Relaxed structures: Fm-3m Au(110) on P3121 BaZnO2(01-12)

6 cells of Au(110) on 1 of BaZnO2(01-12), with [1-10] along [2-1-10]; the film is strained by +0.8% and −1.4% in the plane and +0.6% along its normal. The learned potential PET-MAD placed the film on the substrate, for up to three pairs of terminations. DFT then relaxed up to 6 Å on each side of the interface, with the rest of the substrate held and the rest of the film rigid, and the same atoms of each slab alone.

The interface (Au48Ba21O42Zn21), relaxed in r2SCAN+rVV10:
132
Lattice="5.8628 0 0 0 12.1664 0 0 0 44.8" pbc="T T F"
O 5.494 4.646 7.127
O 2.184 8.601 7.448
Ba 0.951 2.705 7.914
Ba 0.938 6.504 8.025
O 4.271 2.102 8.216
Zn 3.776 8.876 8.207
Zn 4.161 4.153 8.292
Ba 0.9 10.531 8.256
Zn 3.622 0.426 8.44
O 4.136 10.837 8.41
O 2.493 4.559 9.113
O 5.131 8.227 9.294
O 1.939 0.644 9.497
O 5.36 4.191 10.133
Zn 1.229 4.691 10.689
O 1.283 10.137 10.828
Ba 3.809 2.365 10.933
Ba 3.975 6.27 10.921
Zn 0.51 8.388 10.896
O 1.332 6.688 11.033
Ba 3.903 10.457 11.053
Zn 1.193 12.135 11.127
O 5.353 0.359 11.895
O 2.119 3.97 12.231
O 5.044 8.648 12.429
O 2.423 0.03 12.764
Zn 4.147 0.458 13.486
O 4.259 5.894 13.579
Ba 1.014 2.089 13.748
Zn 3.432 4.169 13.713
Ba 1.014 6.25 13.678
Ba 0.904 10.252 13.713
O 4.259 2.444 13.847
Zn 4.147 7.881 13.94
O 2.423 8.308 14.663
O 5.044 11.857 14.997
O 2.112 4.41 15.226
O 5.354 7.959 15.56
Zn 1.215 8.387 16.283
O 1.328 1.656 16.376
Ba 3.945 2.012 16.475
Ba 3.836 6.015 16.51
Ba 3.945 10.017 16.545
Zn 0.501 12.098 16.51
O 1.328 10.373 16.643
Zn 1.215 3.643 16.737
O 5.354 4.071 17.459
O 2.112 7.619 17.794
O 5.044 0.172 18.023
O 2.423 3.721 18.357
Zn 4.147 4.149 19.079
O 4.259 9.585 19.173
Ba 0.904 1.777 19.306
Ba 1.014 5.78 19.341
Zn 3.432 7.86 19.306
Ba 1.014 9.941 19.271
O 4.259 6.135 19.44
Zn 4.147 11.572 19.533
O 2.423 11.999 20.256
O 5.044 3.382 20.59
O 2.103 8.078 20.779
O 5.377 11.675 21.121
Zn 1.212 12.069 21.907
O 1.307 5.349 21.982
Ba 3.927 1.55 22.069
Zn 0.509 3.62 22.116
Ba 3.941 5.707 22.074
Ba 3.782 9.767 22.063
O 1.311 1.893 22.204
Zn 1.169 7.358 22.276
O 5.284 7.797 22.859
O 2.045 11.413 23.53
O 5.134 3.823 23.709
O 2.391 7.482 23.872
O 4.254 1.139 24.636
Zn 4.086 7.96 24.552
O 4.345 9.91 24.68
Ba 1.003 1.386 24.812
Ba 0.983 5.489 24.868
Ba 0.98 9.412 24.982
Zn 3.607 11.578 24.994
Zn 4.107 3.027 25.094
O 2.326 3.453 25.452
O 5.369 7.274 25.733
Au 2.286 11.536 27.386
Au 5.16 11.526 27.453
Au 2.262 3.42 27.581
Au 5.176 3.389 27.56
Au 2.281 7.48 27.774
Au 5.171 7.484 27.753
Au 0.783 1.325 28.824
Au 3.726 1.341 28.871
Au 0.807 9.596 28.89
Au 3.715 9.579 28.939
Au 0.79 5.404 28.958
Au 3.727 5.401 28.982
Au 2.246 3.352 30.365
Au 5.189 3.372 30.443
Au 2.253 11.555 30.415
Au 5.189 11.553 30.422
Au 2.24 7.491 30.532
Au 5.18 7.479 30.456
Au 0.792 1.381 31.862
Au 3.713 1.383 31.867
Au 0.785 5.413 31.876
Au 3.712 5.413 31.88
Au 0.775 9.527 31.863
Au 3.724 9.525 31.872
Au 2.251 3.412 33.338
Au 5.183 3.412 33.338
Au 2.251 7.467 33.338
Au 5.183 7.467 33.338
Au 2.251 11.523 33.338
Au 5.183 11.523 33.338
Au 0.788 1.382 34.765
Au 3.719 1.382 34.765
Au 0.788 5.438 34.765
Au 3.719 5.438 34.765
Au 0.788 9.493 34.765
Au 3.719 9.493 34.765
Au 2.253 3.408 36.344
Au 5.184 3.408 36.344
Au 2.253 7.463 36.344
Au 5.184 7.463 36.344
Au 2.253 11.519 36.344
Au 5.184 11.519 36.344
Au 0.789 1.38 37.622
Au 3.72 1.38 37.622
Au 0.789 5.436 37.622
Au 3.72 5.436 37.622
Au 0.789 9.491 37.622
Au 3.72 9.491 37.622

The strained slab of Fm-3m Au(110) alone (Au48), relaxed in r2SCAN+rVV10:
48
Lattice="5.8628 0 0 0 12.1664 0 0 0 24" pbc="T T F"
Au 2.262 3.413 7.021
Au 5.193 3.413 7.021
Au 2.262 7.466 7.021
Au 5.193 7.466 7.021
Au 2.262 11.521 7.02
Au 5.193 11.522 7.02
Au 0.795 1.384 8.285
Au 3.726 1.384 8.286
Au 0.795 5.439 8.289
Au 3.726 5.44 8.29
Au 0.795 9.494 8.287
Au 3.727 9.494 8.288
Au 2.257 3.41 9.855
Au 5.189 3.41 9.854
Au 2.257 7.467 9.855
Au 5.189 7.468 9.855
Au 2.257 11.523 9.853
Au 5.189 11.523 9.853
Au 0.79 1.383 11.269
Au 3.721 1.383 11.269
Au 0.79 5.439 11.269
Au 3.721 5.439 11.269
Au 0.79 9.495 11.269
Au 3.721 9.495 11.269
Au 2.254 3.411 12.746
Au 5.186 3.411 12.746
Au 2.254 7.466 12.746
Au 5.186 7.466 12.746
Au 2.254 11.522 12.746
Au 5.186 11.522 12.746
Au 0.791 1.381 14.173
Au 3.722 1.381 14.173
Au 0.791 5.437 14.173
Au 3.722 5.437 14.173
Au 0.791 9.492 14.173
Au 3.722 9.492 14.173
Au 2.256 3.407 15.753
Au 5.188 3.407 15.753
Au 2.256 7.462 15.753
Au 5.188 7.462 15.753
Au 2.256 11.518 15.753
Au 5.188 11.518 15.753
Au 0.792 1.379 17.03
Au 3.723 1.379 17.03
Au 0.792 5.435 17.03
Au 3.723 5.435 17.03
Au 0.792 9.49 17.03
Au 3.723 9.49 17.03
